Relaxed surfaces of Hf2C (R-3m)

Miller indices refer to the conventional cell with roughly a = 3.3 Å, c = 15.7 Å. A slab's termination, or an adsorbate's site, needn't be the most stable one. Unless it was free, the lattice is the bulk crystal's, which may come from another functional.

A (0001) slab (3 C and 6 Hf atoms), relaxed in r2SCAN+D4:
9
Lattice="3.2817 0 0 -1.6409 2.8421 0 0 0 27.9383" pbc="T T F"
Hf 0 0 7.506
C 0 1.895 8.715
Hf 1.641 0.947 9.988
Hf 0 1.895 12.732
C 1.641 0.947 13.969
Hf 0 0 15.206
Hf 1.641 0.947 17.951
C 0 0 19.223
Hf 0 1.895 20.432

A (1 0 -1 10) slab (10 C and 20 Hf atoms), relaxed in r2SCAN+D4:
30
Lattice="3.2817 0 0 0 10.8215 0 0 0 28.6161" pbc="T T F"
Hf 0 5.657 7.582
C 1.641 4.251 8.102
Hf 0 2.926 8.92
Hf 1.641 8.121 8.857
C 0 6.744 9.498
Hf 1.641 5.28 10.194
Hf 0 10.686 10.255
C 1.641 9.238 10.802
Hf 0 7.804 11.496
Hf 1.641 2.297 11.616
C 0 0.855 12.261
Hf 1.641 10.251 12.868
Hf 0 4.784 13
C 1.641 3.352 13.628
Hf 0 1.918 14.251
Hf 1.641 7.285 14.366
C 0 5.85 14.988
Hf 1.641 4.419 15.616
Hf 0 9.773 15.748
C 1.641 8.347 16.355
Hf 0 6.906 17
Hf 1.641 1.398 17.12
C 0 10.787 17.814
Hf 0 3.923 18.422
Hf 1.641 9.338 18.361
C 1.641 2.459 19.118
Hf 1.641 6.277 19.696
Hf 0 1.082 19.759
C 0 4.952 20.514
Hf 1.641 3.546 21.034

A (10-14) slab (7 C and 14 Hf atoms), relaxed in r2SCAN+D4:
21
Lattice="3.2817 0 0 0 6.4589 0 0 0 28.8899" pbc="T T F"
C 1.641 4.852 7.48
Hf 0 6.372 7.636
Hf 0 3.324 7.692
Hf 1.641 4.873 9.82
C 0 0.006 9.856
Hf 1.641 1.551 9.859
Hf 0 0.11 12.105
C 1.641 1.68 12.131
Hf 0 3.24 12.195
Hf 1.641 1.774 14.407
C 0 3.335 14.445
Hf 1.641 4.896 14.482
Hf 0 3.43 16.695
Hf 0 0.1 16.785
C 1.641 4.99 16.759
C 0 0.205 19.034
Hf 1.641 5.118 19.03
Hf 1.641 1.796 19.07
Hf 0 3.346 21.197
Hf 0 0.298 21.254
C 1.641 1.818 21.41

A (10-17) slab (9 C and 18 Hf atoms), relaxed in r2SCAN+D4:
27
Lattice="3.2817 0 0 -1.6409 8.4459 0 0 0 29.8522" pbc="T T F"
Hf -0.001 7.252 7.571
C 1.64 5.776 7.846
Hf -0.001 4.335 8.447
Hf -0.001 1.058 9.266
C -0.001 8.013 9.623
Hf 1.64 6.457 10.083
Hf 1.64 3.272 11.009
C -0.001 1.747 11.411
Hf 1.64 0.239 11.794
Hf 0 5.504 12.79
C 1.64 3.99 13.161
Hf -0.001 2.475 13.554
Hf 1.641 7.727 14.537
C 0 6.214 14.926
Hf 1.641 4.702 15.315
Hf 1.641 1.508 16.298
C 1.641 8.439 16.691
Hf 0 6.925 17.062
Hf 0.001 3.744 18.059
C 1.642 2.236 18.441
Hf 0.001 0.711 18.843
Hf 1.642 5.971 19.769
C 0.001 4.416 20.229
Hf 1.642 2.925 20.586
Hf 0.001 8.094 21.406
C 1.642 6.652 22.006
Hf 0.001 5.177 22.282
